Relaxed structures: VMoF6

In VMoF6, a fraction x of the V atoms was replaced by Nb. Every composition used one cell of 16 atoms with 2 of these sites, and the atoms and the lattice relaxed.

VMoF6 (P4/mmm), spin-polarized, relaxed in r2SCAN (VASP) (doubtful: two programs disagree under PBEsol):
{"group": "P4/mmm", "cell": {"a": 5.631, "c": 3.991}, "sites": [["F", "1b", 0, 0, 0.5], ["F", "1d", 0.5, 0.5, 0.5], ["F", "4j", 0.2527, 0.2527, 0], ["Mo", "1a", 0, 0, 0], ["V", "1c", 0.5, 0.5, 0]]}

VMoF6 (P4/mmm), spin-polarized, relaxed in PBEsol (GPAW) (doubtful: two programs disagree under PBEsol):
{"group": "P4/mmm", "cell": {"a": 5.608, "c": 3.973}, "sites": [["F", "1b", 0, 0, 0.5], ["F", "1d", 0.5, 0.5, 0.5], ["F", "4j", 0.2517, 0.2517, 0], ["Mo", "1a", 0, 0, 0], ["V", "1c", 0.5, 0.5, 0]]}

NbVMo2F12 (I4/mmm), spin-polarized, not the ground state, unstable to distortion according to a learned potential, relaxed in PBEsol (GPAW) (doubtful: two programs disagree under PBEsol):
{"group": "I4/mmm", "cell": {"a": 8.042, "c": 8.074}, "sites": [["F", "4d", 0, 0.5, 0.25], ["F", "4e", 0, 0, 0.2452], ["F", "8i", 0, 0.2489, 0], ["F", "8j", 0, 0.2475, 0.5], ["Mo", "4c", 0, 0.5, 0], ["Nb", "2a", 0, 0, 0], ["V", "2b", 0, 0, 0.5]]}

NbMoF6 (P4/mmm), spin-polarized, relaxed in PBEsol (GPAW) (doubtful):
{"group": "P4/mmm", "cell": {"a": 5.748, "c": 4.079}, "sites": [["F", "1b", 0, 0, 0.5], ["F", "1d", 0.5, 0.5, 0.5], ["F", "4j", 0.2504, 0.2504, 0], ["Mo", "1a", 0, 0, 0], ["Nb", "1c", 0.5, 0.5, 0]]}
